Relaxed structures from a DFT study of an adlayer of CN on N/Ti-terminated TiN(100)

They can include metastable forms and reference structures, such as a clean host or a free molecule. Learned potentials proposed many of the starting structures, and made any amorphous part.

A slab (C3N51Ti48), relaxed in rev-vdW-DF2 with the first 48 atoms held:
102
Lattice="10.7848 0 0 -4.148 9.9552 0 0 0 22.5" pbc="T T F"
N 0.01 0 6
Ti 2.084 0.415 6
N 4.158 0.83 6
Ti 6.232 1.244 6
N 8.306 1.659 6
Ti -0.405 2.074 6
N 1.669 2.489 6
Ti 3.743 2.904 6
N 5.817 3.318 6
Ti 7.891 3.733 6
N -0.82 4.148 6
Ti 1.254 4.563 6
N 3.328 4.978 6
Ti 5.402 5.392 6
N 7.476 5.807 6
Ti -1.234 6.222 6
N 0.84 6.637 6
Ti 2.914 7.052 6
N 4.988 7.466 6
Ti 7.062 7.881 6
N -1.649 8.296 6
Ti 0.425 8.711 6
N 2.499 9.126 6
Ti 4.573 9.54 6
Ti 0.01 0 8.115
N 2.084 0.415 8.115
Ti 4.158 0.83 8.115
N 6.232 1.244 8.115
Ti 8.306 1.659 8.115
N -0.405 2.074 8.115
Ti 1.669 2.489 8.115
N 3.743 2.904 8.115
Ti 5.817 3.318 8.115
N 7.891 3.733 8.115
Ti -0.82 4.148 8.115
N 1.254 4.563 8.115
Ti 3.328 4.978 8.115
N 5.402 5.392 8.115
Ti 7.476 5.807 8.115
N -1.234 6.222 8.115
Ti 0.84 6.637 8.115
N 2.914 7.052 8.115
Ti 4.988 7.466 8.115
N 7.062 7.881 8.115
Ti -1.649 8.296 8.115
N 0.425 8.711 8.115
Ti 2.499 9.126 8.115
N 4.573 9.54 8.115
Ti 2.067 0.427 10.22
N 4.157 0.829 10.248
Ti 6.232 1.244 10.234
N 8.306 1.66 10.246
Ti -0.388 2.061 10.221
Ti 3.747 2.905 10.235
Ti 7.873 3.744 10.221
N -0.821 4.147 10.25
Ti 1.254 4.562 10.236
N 3.329 4.979 10.248
Ti 5.421 5.381 10.22
Ti -1.235 6.222 10.236
Ti 2.896 7.063 10.221
N 4.987 7.466 10.248
Ti 7.061 7.885 10.235
N -1.648 8.297 10.248
Ti 0.443 8.699 10.221
Ti 4.572 9.54 10.234
N 1.672 2.493 10.26
N 5.814 3.313 10.271
N 7.479 5.812 10.26
N 0.837 6.633 10.26
N 2.503 9.131 10.271
N -4.142 9.95 10.271
Ti 4.17 0.841 12.24
Ti 8.298 1.647 12.24
Ti -0.812 4.159 12.239
Ti 3.325 4.965 12.24
Ti 4.994 7.481 12.24
Ti -1.659 8.288 12.239
N 2.124 0.386 12.264
N -0.447 2.099 12.265
N 7.931 3.704 12.265
N 5.36 5.419 12.264
N 2.956 7.027 12.264
N 0.385 8.74 12.265
Ti 0.018 0.012 12.397
N 6.231 1.244 12.378
Ti 1.663 2.48 12.368
N 3.743 2.905 12.386
Ti 5.825 3.331 12.397
N 1.254 4.562 12.396
Ti 7.471 5.798 12.368
N -1.235 6.221 12.396
Ti 0.845 6.644 12.368
N 7.063 7.881 12.386
Ti 2.49 9.112 12.398
N 4.572 9.54 12.378
C 0.984 1.458 14.319
C 6.788 4.779 14.319
C 1.523 7.662 14.32
N 0.348 0.496 14.586
N 6.145 3.821 14.586
N 2.163 8.622 14.584

A slab (C3N51Ti48), relaxed in rev-vdW-DF2 with the first 48 atoms held:
102
Lattice="10.7848 0 0 -4.148 9.9552 0 0 0 22.5" pbc="T T F"
N 0.01 0 6
Ti 2.084 0.415 6
N 4.158 0.83 6
Ti 6.232 1.244 6
N 8.306 1.659 6
Ti -0.405 2.074 6
N 1.669 2.489 6
Ti 3.743 2.904 6
N 5.817 3.318 6
Ti 7.891 3.733 6
N -0.82 4.148 6
Ti 1.254 4.563 6
N 3.328 4.978 6
Ti 5.402 5.392 6
N 7.476 5.807 6
Ti -1.234 6.222 6
N 0.84 6.637 6
Ti 2.914 7.052 6
N 4.988 7.466 6
Ti 7.062 7.881 6
N -1.649 8.296 6
Ti 0.425 8.711 6
N 2.499 9.126 6
Ti 4.573 9.54 6
Ti 0.01 0 8.115
N 2.084 0.415 8.115
Ti 4.158 0.83 8.115
N 6.232 1.244 8.115
Ti 8.306 1.659 8.115
N -0.405 2.074 8.115
Ti 1.669 2.489 8.115
N 3.743 2.904 8.115
Ti 5.817 3.318 8.115
N 7.891 3.733 8.115
Ti -0.82 4.148 8.115
N 1.254 4.563 8.115
Ti 3.328 4.978 8.115
N 5.402 5.392 8.115
Ti 7.476 5.807 8.115
N -1.234 6.222 8.115
Ti 0.84 6.637 8.115
N 2.914 7.052 8.115
Ti 4.988 7.466 8.115
N 7.062 7.881 8.115
Ti -1.649 8.296 8.115
N 0.425 8.711 8.115
Ti 2.499 9.126 8.115
N 4.573 9.54 8.115
Ti 2.103 0.403 10.218
Ti -0.425 2.086 10.213
N 1.674 2.487 10.239
Ti 3.77 2.89 10.234
Ti 7.893 3.733 10.234
Ti 1.229 4.558 10.216
N 3.325 4.973 10.239
Ti 5.422 5.38 10.215
N 0.832 6.636 10.249
Ti 2.91 7.052 10.218
N 4.991 7.471 10.24
Ti 7.088 7.866 10.234
Ti 0.406 8.722 10.224
Ti 4.568 9.562 10.217
N -4.135 9.952 10.239
N 4.165 0.831 10.268
Ti 6.229 1.268 10.254
N 8.3 1.662 10.262
N 5.818 3.317 10.283
N -0.824 4.154 10.275
N 7.477 5.806 10.27
Ti -1.253 6.216 10.253
N -1.648 8.287 10.28
N 2.495 9.134 10.251
N -0.351 2.041 12.243
Ti 1.673 2.494 12.221
N 7.891 3.734 12.222
Ti 3.32 4.979 12.225
N 5.344 5.429 12.248
Ti 0.835 6.626 12.243
Ti 4.981 7.477 12.225
Ti 2.508 9.13 12.243
Ti -4.136 9.944 12.222
N 2.044 0.439 12.263
N 0.469 8.679 12.27
Ti 4.158 0.827 12.381
N 6.237 1.245 12.414
Ti 8.315 1.664 12.372
N 3.738 2.91 12.385
Ti 5.811 3.329 12.418
Ti -0.819 4.134 12.406
N 1.254 4.556 12.364
Ti 7.468 5.81 12.384
N -1.234 6.218 12.404
N 2.911 7.053 12.372
N 7.053 7.883 12.388
Ti -1.643 8.304 12.409
N 4.577 9.542 12.376
C 9.064 2.652 14.297
C 6.722 4.816 14.298
C -0.676 9.764 14.321
N -1.057 3.592 14.575
N 6.064 3.875 14.584
N -1.319 8.81 14.598

A slab (C3N51Ti48), relaxed in rev-vdW-DF2 with the first 48 atoms held:
102
Lattice="10.7848 0 0 -4.148 9.9552 0 0 0 22.5" pbc="T T F"
N 0.01 0 6
Ti 2.084 0.415 6
N 4.158 0.83 6
Ti 6.232 1.244 6
N 8.306 1.659 6
Ti -0.405 2.074 6
N 1.669 2.489 6
Ti 3.743 2.904 6
N 5.817 3.318 6
Ti 7.891 3.733 6
N -0.82 4.148 6
Ti 1.254 4.563 6
N 3.328 4.978 6
Ti 5.402 5.392 6
N 7.476 5.807 6
Ti -1.234 6.222 6
N 0.84 6.637 6
Ti 2.914 7.052 6
N 4.988 7.466 6
Ti 7.062 7.881 6
N -1.649 8.296 6
Ti 0.425 8.711 6
N 2.499 9.126 6
Ti 4.573 9.54 6
Ti 0.01 0 8.115
N 2.084 0.415 8.115
Ti 4.158 0.83 8.115
N 6.232 1.244 8.115
Ti 8.306 1.659 8.115
N -0.405 2.074 8.115
Ti 1.669 2.489 8.115
N 3.743 2.904 8.115
Ti 5.817 3.318 8.115
N 7.891 3.733 8.115
Ti -0.82 4.148 8.115
N 1.254 4.563 8.115
Ti 3.328 4.978 8.115
N 5.402 5.392 8.115
Ti 7.476 5.807 8.115
N -1.234 6.222 8.115
Ti 0.84 6.637 8.115
N 2.914 7.052 8.115
Ti 4.988 7.466 8.115
N 7.062 7.881 8.115
Ti -1.649 8.296 8.115
N 0.425 8.711 8.115
Ti 2.499 9.126 8.115
N 4.573 9.54 8.115
Ti 2.055 0.402 10.22
N 4.155 0.822 10.241
Ti 6.232 1.275 10.229
Ti -0.42 2.072 10.24
N 1.667 2.488 10.249
Ti 3.761 2.929 10.219
Ti 7.884 3.728 10.234
Ti 1.264 4.585 10.235
Ti 5.382 5.388 10.228
N 7.478 5.809 10.24
Ti -1.203 6.212 10.217
Ti 7.046 7.899 10.215
N -1.648 8.291 10.238
Ti 0.431 8.676 10.222
Ti 4.589 9.543 10.22
N 0.005 0.008 10.27
N 8.301 1.662 10.254
N 5.821 3.325 10.272
N -0.817 4.142 10.275
N 3.331 4.977 10.268
N 0.85 6.631 10.268
Ti 2.916 7.024 10.255
N 4.981 7.469 10.261
N 2.499 9.124 10.253
Ti 4.154 0.82 12.227
Ti 1.658 2.47 12.238
Ti 7.478 5.803 12.222
Ti -1.647 8.3 12.225
Ti 2.486 9.121 12.243
Ti 8.299 1.677 12.258
N 3.716 2.848 12.262
N 1.303 4.521 12.281
N 5.436 5.442 12.276
N -1.273 6.246 12.258
N 7.106 7.86 12.261
N 4.525 9.575 12.265
N 2.085 0.405 12.372
N 6.22 1.24 12.376
N -0.41 2.075 12.383
Ti 5.804 3.32 12.4
N 7.89 3.747 12.378
Ti -0.814 4.158 12.4
Ti 3.357 4.972 12.385
Ti 0.845 6.618 12.383
N 2.92 7.054 12.421
Ti 4.994 7.49 12.368
N 0.422 8.706 12.379
Ti 6.638 9.944 12.396
C 4.37 4.264 14.318
C 0.139 5.608 14.319
C 5.682 8.508 14.317
N 5.326 3.618 14.586
N -0.504 4.651 14.586
N 6.327 9.463 14.588

A slab (C4N52Ti48), relaxed in rev-vdW-DF2 with the first 48 atoms held:
104
Lattice="10.7848 0 0 -4.148 9.9552 0 0 0 22.5" pbc="T T F"
N 0.01 0 6
Ti 2.084 0.415 6
N 4.158 0.83 6
Ti 6.232 1.244 6
N 8.306 1.659 6
Ti -0.405 2.074 6
N 1.669 2.489 6
Ti 3.743 2.904 6
N 5.817 3.318 6
Ti 7.891 3.733 6
N -0.82 4.148 6
Ti 1.254 4.563 6
N 3.328 4.978 6
Ti 5.402 5.392 6
N 7.476 5.807 6
Ti -1.234 6.222 6
N 0.84 6.637 6
Ti 2.914 7.052 6
N 4.988 7.466 6
Ti 7.062 7.881 6
N -1.649 8.296 6
Ti 0.425 8.711 6
N 2.499 9.126 6
Ti 4.573 9.54 6
Ti 0.01 0 8.115
N 2.084 0.415 8.115
Ti 4.158 0.83 8.115
N 6.232 1.244 8.115
Ti 8.306 1.659 8.115
N -0.405 2.074 8.115
Ti 1.669 2.489 8.115
N 3.743 2.904 8.115
Ti 5.817 3.318 8.115
N 7.891 3.733 8.115
Ti -0.82 4.148 8.115
N 1.254 4.563 8.115
Ti 3.328 4.978 8.115
N 5.402 5.392 8.115
Ti 7.476 5.807 8.115
N -1.234 6.222 8.115
Ti 0.84 6.637 8.115
N 2.914 7.052 8.115
Ti 4.988 7.466 8.115
N 7.062 7.881 8.115
Ti -1.649 8.296 8.115
N 0.425 8.711 8.115
Ti 2.499 9.126 8.115
N 4.573 9.54 8.115
Ti 2.104 0.401 10.213
Ti -0.425 2.087 10.212
N 1.672 2.492 10.236
Ti 3.772 2.887 10.225
Ti 7.891 3.733 10.236
Ti 1.226 4.579 10.225
N 3.326 4.974 10.236
Ti 5.423 5.379 10.212
Ti 2.893 7.066 10.212
N 4.991 7.47 10.236
Ti 7.09 7.865 10.225
Ti 0.425 8.711 10.236
Ti 4.544 9.557 10.225
N -4.141 9.952 10.236
N 4.165 0.828 10.268
Ti 6.232 1.244 10.263
N 8.299 1.661 10.268
N 5.821 3.31 10.282
N -0.823 4.156 10.282
N 7.483 5.805 10.269
Ti -1.235 6.222 10.262
N 0.833 6.639 10.269
N -1.646 8.288 10.282
N 2.495 9.134 10.283
N 2.032 0.447 12.244
N -0.353 2.042 12.244
Ti 1.67 2.498 12.218
N 7.891 3.733 12.22
Ti 3.328 4.969 12.216
N 5.351 5.425 12.244
N 2.966 7.019 12.244
Ti 4.988 7.475 12.217
N 0.425 8.711 12.221
Ti -4.139 9.946 12.218
Ti 4.152 0.83 12.383
N 6.232 1.244 12.424
Ti 8.312 1.659 12.383
N 3.739 2.907 12.379
Ti 5.811 3.324 12.423
Ti -0.813 4.142 12.422
N 1.259 4.56 12.379
Ti 7.471 5.809 12.383
N -1.234 6.222 12.424
Ti 0.846 6.636 12.383
N 7.057 7.885 12.379
Ti -1.655 8.302 12.423
Ti 2.506 9.121 12.423
N 4.577 9.537 12.379
C 9.059 2.654 14.293
C 6.722 4.815 14.293
C 1.595 7.63 14.293
C -0.742 9.79 14.294
N -1.065 3.598 14.566
N 6.061 3.871 14.565
N 2.256 8.574 14.565
N -1.403 8.846 14.566

A slab (C4N52Ti48), relaxed in rev-vdW-DF2 with the first 48 atoms held:
104
Lattice="10.7848 0 0 -4.148 9.9552 0 0 0 22.5" pbc="T T F"
N 0.01 0 6
Ti 2.084 0.415 6
N 4.158 0.83 6
Ti 6.232 1.244 6
N 8.306 1.659 6
Ti -0.405 2.074 6
N 1.669 2.489 6
Ti 3.743 2.904 6
N 5.817 3.318 6
Ti 7.891 3.733 6
N -0.82 4.148 6
Ti 1.254 4.563 6
N 3.328 4.978 6
Ti 5.402 5.392 6
N 7.476 5.807 6
Ti -1.234 6.222 6
N 0.84 6.637 6
Ti 2.914 7.052 6
N 4.988 7.466 6
Ti 7.062 7.881 6
N -1.649 8.296 6
Ti 0.425 8.711 6
N 2.499 9.126 6
Ti 4.573 9.54 6
Ti 0.01 0 8.115
N 2.084 0.415 8.115
Ti 4.158 0.83 8.115
N 6.232 1.244 8.115
Ti 8.306 1.659 8.115
N -0.405 2.074 8.115
Ti 1.669 2.489 8.115
N 3.743 2.904 8.115
Ti 5.817 3.318 8.115
N 7.891 3.733 8.115
Ti -0.82 4.148 8.115
N 1.254 4.563 8.115
Ti 3.328 4.978 8.115
N 5.402 5.392 8.115
Ti 7.476 5.807 8.115
N -1.234 6.222 8.115
Ti 0.84 6.637 8.115
N 2.914 7.052 8.115
Ti 4.988 7.466 8.115
N 7.062 7.881 8.115
Ti -1.649 8.296 8.115
N 0.425 8.711 8.115
Ti 2.499 9.126 8.115
N 4.573 9.54 8.115
Ti 2.054 0.403 10.211
N 4.155 0.823 10.238
Ti 6.249 1.264 10.228
Ti -0.438 2.067 10.247
N 1.661 2.488 10.248
Ti 3.76 2.93 10.216
Ti 7.886 3.707 10.242
Ti 1.265 4.585 10.235
Ti 5.382 5.39 10.221
N 7.481 5.803 10.238
Ti -1.202 6.209 10.215
Ti 7.045 7.9 10.208
N -1.641 8.291 10.236
Ti 0.458 8.682 10.229
Ti 4.568 9.55 10.231
N 0.002 0.007 10.272
N 8.3 1.659 10.275
N 5.821 3.324 10.269
N -0.818 4.139 10.282
N 3.329 4.983 10.266
N 0.852 6.632 10.274
Ti 2.914 7.046 10.263
N 4.982 7.471 10.261
N 2.498 9.123 10.286
Ti 4.147 0.823 12.218
Ti 1.657 2.472 12.235
Ti 7.484 5.799 12.217
N 7.119 7.85 12.241
Ti -1.643 8.297 12.219
N 4.572 9.539 12.213
N 6.164 1.283 12.258
N 3.708 2.852 12.258
N 1.302 4.522 12.28
N 5.438 5.441 12.265
N -1.272 6.245 12.258
N 2.082 0.403 12.361
Ti 8.289 1.663 12.397
N -0.411 2.069 12.402
Ti 5.795 3.332 12.404
N 7.886 3.74 12.396
Ti -0.82 4.147 12.416
Ti 3.35 4.975 12.38
Ti 0.847 6.624 12.394
N 2.924 7.054 12.433
Ti 5.002 7.482 12.37
N 0.423 8.71 12.383
Ti 2.489 9.119 12.429
Ti -4.134 9.945 12.408
C 7.554 0.641 14.286
C 4.36 4.275 14.312
C 0.141 5.606 14.316
C 5.752 8.473 14.289
N 5.321 3.631 14.565
N -0.502 4.647 14.576
N 6.414 9.418 14.558
N 2.748 9.651 14.56

A slab (C4N52Ti48), relaxed in rev-vdW-DF2 with the first 48 atoms held:
104
Lattice="10.7848 0 0 -4.148 9.9552 0 0 0 22.5" pbc="T T F"
N 0.01 0 6
Ti 2.084 0.415 6
N 4.158 0.83 6
Ti 6.232 1.244 6
N 8.306 1.659 6
Ti -0.405 2.074 6
N 1.669 2.489 6
Ti 3.743 2.904 6
N 5.817 3.318 6
Ti 7.891 3.733 6
N -0.82 4.148 6
Ti 1.254 4.563 6
N 3.328 4.978 6
Ti 5.402 5.392 6
N 7.476 5.807 6
Ti -1.234 6.222 6
N 0.84 6.637 6
Ti 2.914 7.052 6
N 4.988 7.466 6
Ti 7.062 7.881 6
N -1.649 8.296 6
Ti 0.425 8.711 6
N 2.499 9.126 6
Ti 4.573 9.54 6
Ti 0.01 0 8.115
N 2.084 0.415 8.115
Ti 4.158 0.83 8.115
N 6.232 1.244 8.115
Ti 8.306 1.659 8.115
N -0.405 2.074 8.115
Ti 1.669 2.489 8.115
N 3.743 2.904 8.115
Ti 5.817 3.318 8.115
N 7.891 3.733 8.115
Ti -0.82 4.148 8.115
N 1.254 4.563 8.115
Ti 3.328 4.978 8.115
N 5.402 5.392 8.115
Ti 7.476 5.807 8.115
N -1.234 6.222 8.115
Ti 0.84 6.637 8.115
N 2.914 7.052 8.115
Ti 4.988 7.466 8.115
N 7.062 7.881 8.115
Ti -1.649 8.296 8.115
N 0.425 8.711 8.115
Ti 2.499 9.126 8.115
N 4.573 9.54 8.115
Ti 2.087 0.389 10.243
Ti 6.212 1.258 10.219
N 8.303 1.665 10.245
Ti -0.406 2.077 10.224
N 1.673 2.482 10.246
Ti 3.763 2.891 10.219
Ti 7.889 3.756 10.243
Ti 1.236 4.575 10.213
N 3.335 4.977 10.245
Ti 5.424 5.399 10.243
Ti -1.236 6.223 10.229
Ti 2.917 7.052 10.224
Ti 7.062 7.88 10.229
Ti 0.399 8.703 10.243
N 2.491 9.126 10.246
Ti 4.591 9.528 10.213
N 0.012 0.002 10.259
N 4.153 0.823 10.267
N 5.823 3.327 10.279
N -0.823 4.144 10.272
N 7.478 5.809 10.269
N 0.841 6.64 10.259
N 4.985 7.462 10.272
N -1.65 8.296 10.284
Ti 8.306 1.676 12.232
Ti 1.664 2.477 12.231
N 1.309 4.524 12.241
Ti 3.344 4.984 12.232
N -1.221 6.213 12.206
N 7.047 7.89 12.206
Ti 2.49 9.116 12.232
N 4.515 9.576 12.241
N 6.272 1.219 12.263
N 3.704 2.931 12.263
N 2.078 0.41 12.403
Ti 4.159 0.831 12.377
N -0.404 2.074 12.373
Ti 5.812 3.312 12.412
N 7.896 3.736 12.396
Ti -0.804 4.147 12.405
N 5.403 5.398 12.396
Ti 7.477 5.809 12.386
Ti 0.842 6.621 12.366
N 2.913 7.052 12.373
Ti 4.98 7.481 12.405
Ti -1.648 8.298 12.433
N 0.423 8.704 12.403
Ti 6.63 9.952 12.366
C 4.839 1.852 14.317
C 0.221 5.544 14.287
C -2.61 6.855 14.266
C 5.875 8.964 14.286
N 5.48 2.812 14.577
N -0.399 4.572 14.555
N -1.973 7.811 14.552
N 5.215 8.017 14.554

A slab (C4N52Ti48), relaxed in rev-vdW-DF2 with the first 48 atoms held:
104
Lattice="10.7848 0 0 -4.148 9.9552 0 0 0 22.5" pbc="T T F"
N 0.01 0 6
Ti 2.084 0.415 6
N 4.158 0.83 6
Ti 6.232 1.244 6
N 8.306 1.659 6
Ti -0.405 2.074 6
N 1.669 2.489 6
Ti 3.743 2.904 6
N 5.817 3.318 6
Ti 7.891 3.733 6
N -0.82 4.148 6
Ti 1.254 4.563 6
N 3.328 4.978 6
Ti 5.402 5.392 6
N 7.476 5.807 6
Ti -1.234 6.222 6
N 0.84 6.637 6
Ti 2.914 7.052 6
N 4.988 7.466 6
Ti 7.062 7.881 6
N -1.649 8.296 6
Ti 0.425 8.711 6
N 2.499 9.126 6
Ti 4.573 9.54 6
Ti 0.01 0 8.115
N 2.084 0.415 8.115
Ti 4.158 0.83 8.115
N 6.232 1.244 8.115
Ti 8.306 1.659 8.115
N -0.405 2.074 8.115
Ti 1.669 2.489 8.115
N 3.743 2.904 8.115
Ti 5.817 3.318 8.115
N 7.891 3.733 8.115
Ti -0.82 4.148 8.115
N 1.254 4.563 8.115
Ti 3.328 4.978 8.115
N 5.402 5.392 8.115
Ti 7.476 5.807 8.115
N -1.234 6.222 8.115
Ti 0.84 6.637 8.115
N 2.914 7.052 8.115
Ti 4.988 7.466 8.115
N 7.062 7.881 8.115
Ti -1.649 8.296 8.115
N 0.425 8.711 8.115
Ti 2.499 9.126 8.115
N 4.573 9.54 8.115
N 0.002 0.006 10.235
Ti 2.084 0.382 10.211
N 4.16 0.821 10.247
Ti 6.247 1.265 10.236
Ti -0.444 2.093 10.229
N 1.665 2.484 10.239
Ti 3.762 2.928 10.215
Ti 1.263 4.586 10.226
Ti 5.409 5.371 10.221
Ti -1.223 6.222 10.232
Ti 2.891 7.04 10.243
N 4.982 7.468 10.24
Ti 7.086 7.874 10.208
Ti 0.431 8.677 10.247
Ti 4.548 9.565 10.214
N 8.297 1.669 10.274
N 5.824 3.32 10.28
Ti 7.884 3.731 10.262
N -0.822 4.147 10.285
N 3.334 4.981 10.257
N 7.484 5.804 10.26
N 0.842 6.632 10.275
N -1.639 8.291 10.273
N 2.489 9.124 10.283
Ti 0.009 0.006 12.218
Ti 4.147 0.816 12.235
Ti 1.664 2.474 12.217
N -1.232 6.22 12.215
Ti 4.979 7.474 12.217
N 7.011 7.921 12.24
N 6.175 1.275 12.278
N 3.711 2.85 12.257
N 1.314 4.515 12.26
N 5.438 5.441 12.269
N 4.61 9.514 12.256
N 2.074 0.408 12.361
Ti 8.291 1.662 12.394
N -0.405 2.072 12.383
Ti 5.801 3.337 12.419
N 7.889 3.745 12.424
Ti -0.816 4.139 12.426
Ti 3.347 4.968 12.364
Ti 7.484 5.824 12.368
Ti 0.85 6.622 12.397
N 2.923 7.049 12.405
Ti -1.66 8.295 12.408
N 0.422 8.703 12.402
Ti 2.498 9.12 12.417
C 7.626 0.613 14.309
C 4.337 4.281 14.313
C 0.197 5.555 14.293
C -2.675 6.899 14.287
N 5.289 3.628 14.576
N -0.42 4.583 14.566
N -2.057 7.872 14.557
N 2.842 9.605 14.573

A slab (C5N53Ti48), relaxed in rev-vdW-DF2 with the first 48 atoms held:
106
Lattice="10.7848 0 0 -4.148 9.9552 0 0 0 22.5" pbc="T T F"
N 0.01 0 6
Ti 2.084 0.415 6
N 4.158 0.83 6
Ti 6.232 1.244 6
N 8.306 1.659 6
Ti -0.405 2.074 6
N 1.669 2.489 6
Ti 3.743 2.904 6
N 5.817 3.318 6
Ti 7.891 3.733 6
N -0.82 4.148 6
Ti 1.254 4.563 6
N 3.328 4.978 6
Ti 5.402 5.392 6
N 7.476 5.807 6
Ti -1.234 6.222 6
N 0.84 6.637 6
Ti 2.914 7.052 6
N 4.988 7.466 6
Ti 7.062 7.881 6
N -1.649 8.296 6
Ti 0.425 8.711 6
N 2.499 9.126 6
Ti 4.573 9.54 6
Ti 0.01 0 8.115
N 2.084 0.415 8.115
Ti 4.158 0.83 8.115
N 6.232 1.244 8.115
Ti 8.306 1.659 8.115
N -0.405 2.074 8.115
Ti 1.669 2.489 8.115
N 3.743 2.904 8.115
Ti 5.817 3.318 8.115
N 7.891 3.733 8.115
Ti -0.82 4.148 8.115
N 1.254 4.563 8.115
Ti 3.328 4.978 8.115
N 5.402 5.392 8.115
Ti 7.476 5.807 8.115
N -1.234 6.222 8.115
Ti 0.84 6.637 8.115
N 2.914 7.052 8.115
Ti 4.988 7.466 8.115
N 7.062 7.881 8.115
Ti -1.649 8.296 8.115
N 0.425 8.711 8.115
Ti 2.499 9.126 8.115
N 4.573 9.54 8.115
N 0 0.006 10.234
Ti 2.103 0.411 10.213
Ti 6.216 1.258 10.249
Ti -0.41 2.105 10.236
Ti 3.74 2.904 10.225
Ti 1.267 4.55 10.242
Ti 5.412 5.373 10.212
Ti -1.216 6.21 10.228
Ti 2.884 7.051 10.238
N 4.98 7.471 10.235
Ti 7.084 7.867 10.199
Ti 4.531 9.566 10.209
N 4.157 0.823 10.265
N 8.296 1.668 10.276
N 1.665 2.483 10.271
N 5.825 3.319 10.281
Ti 7.897 3.732 10.255
N -0.816 4.146 10.291
N 3.332 4.983 10.259
N 7.486 5.803 10.254
N 0.843 6.631 10.278
N -1.64 8.29 10.268
Ti 0.428 8.707 10.256
N 2.484 9.129 10.29
Ti 0.001 0 12.207
N 2.039 0.349 12.241
N 3.745 2.904 12.205
N 5.443 5.452 12.249
N -1.233 6.223 12.205
Ti 4.978 7.479 12.208
N 7.007 7.919 12.232
N 4.606 9.515 12.248
N 6.172 1.282 12.296
N 1.32 4.513 12.28
Ti 4.138 0.822 12.376
Ti 8.296 1.666 12.392
N -0.406 2.068 12.39
Ti 1.678 2.475 12.413
Ti 5.811 3.34 12.428
N 7.893 3.745 12.415
Ti -0.807 4.138 12.446
Ti 3.351 4.977 12.364
Ti 7.482 5.824 12.357
Ti 0.85 6.634 12.395
N 2.921 7.053 12.401
Ti -1.666 8.282 12.409
N 0.416 8.703 12.422
Ti 2.492 9.128 12.434
C 7.644 0.614 14.307
C 3.079 1.473 14.275
C 4.39 4.341 14.288
C 0.183 5.584 14.29
C -2.688 6.894 14.28
N 2.107 2.098 14.532
N -2.068 7.868 14.539
N 5.352 3.704 14.552
N -0.465 4.629 14.553
N 2.871 9.598 14.568

A slab (C5N53Ti48), relaxed in rev-vdW-DF2 with the first 48 atoms held:
106
Lattice="10.7848 0 0 -4.148 9.9552 0 0 0 22.5" pbc="T T F"
N 0.01 0 6
Ti 2.084 0.415 6
N 4.158 0.83 6
Ti 6.232 1.244 6
N 8.306 1.659 6
Ti -0.405 2.074 6
N 1.669 2.489 6
Ti 3.743 2.904 6
N 5.817 3.318 6
Ti 7.891 3.733 6
N -0.82 4.148 6
Ti 1.254 4.563 6
N 3.328 4.978 6
Ti 5.402 5.392 6
N 7.476 5.807 6
Ti -1.234 6.222 6
N 0.84 6.637 6
Ti 2.914 7.052 6
N 4.988 7.466 6
Ti 7.062 7.881 6
N -1.649 8.296 6
Ti 0.425 8.711 6
N 2.499 9.126 6
Ti 4.573 9.54 6
Ti 0.01 0 8.115
N 2.084 0.415 8.115
Ti 4.158 0.83 8.115
N 6.232 1.244 8.115
Ti 8.306 1.659 8.115
N -0.405 2.074 8.115
Ti 1.669 2.489 8.115
N 3.743 2.904 8.115
Ti 5.817 3.318 8.115
N 7.891 3.733 8.115
Ti -0.82 4.148 8.115
N 1.254 4.563 8.115
Ti 3.328 4.978 8.115
N 5.402 5.392 8.115
Ti 7.476 5.807 8.115
N -1.234 6.222 8.115
Ti 0.84 6.637 8.115
N 2.914 7.052 8.115
Ti 4.988 7.466 8.115
N 7.062 7.881 8.115
Ti -1.649 8.296 8.115
N 0.425 8.711 8.115
Ti 2.499 9.126 8.115
N 4.573 9.54 8.115
Ti 2.074 0.436 10.211
Ti 6.219 1.256 10.24
Ti 3.745 2.903 10.224
Ti 7.899 3.708 10.236
Ti 1.269 4.548 10.249
Ti 5.385 5.397 10.213
N 7.485 5.802 10.23
Ti -1.195 6.193 10.208
Ti 7.037 7.893 10.199
N -1.64 8.291 10.236
Ti 0.458 8.716 10.236
Ti 4.551 9.549 10.229
N -0.002 0.005 10.257
N 4.153 0.825 10.256
N 8.301 1.659 10.279
Ti -0.408 2.08 10.256
N 1.662 2.487 10.279
N 5.822 3.324 10.272
N -0.811 4.138 10.289
N 3.328 4.985 10.267
N 0.853 6.631 10.276
Ti 2.914 7.06 10.255
N 4.979 7.471 10.267
N 2.494 9.13 10.29
N 2.039 0.351 12.248
N 3.744 2.906 12.205
N 5.445 5.452 12.24
Ti 7.487 5.804 12.207
N -1.27 6.247 12.247
N 7.118 7.845 12.23
Ti -1.644 8.286 12.206
N 4.567 9.534 12.209
N 6.163 1.294 12.274
N 1.311 4.521 12.296
Ti 4.138 0.83 12.359
Ti 8.296 1.673 12.397
N -0.407 2.065 12.418
Ti 1.673 2.469 12.424
Ti 5.807 3.333 12.417
N 7.891 3.739 12.389
Ti -0.807 4.144 12.434
Ti 3.352 4.983 12.378
Ti 0.848 6.638 12.391
N 2.923 7.059 12.424
Ti 5.002 7.482 12.407
N 0.416 8.707 12.399
Ti 2.492 9.13 12.443
Ti 6.642 9.938 12.359
C 7.575 0.655 14.289
C 3.098 1.464 14.282
C 4.414 4.33 14.279
C 0.129 5.633 14.311
C 6.03 8.867 14.285
N 2.136 2.102 14.546
N 5.386 3.703 14.535
N 5.431 7.878 14.534
N -0.536 4.688 14.564
N 2.759 9.668 14.55
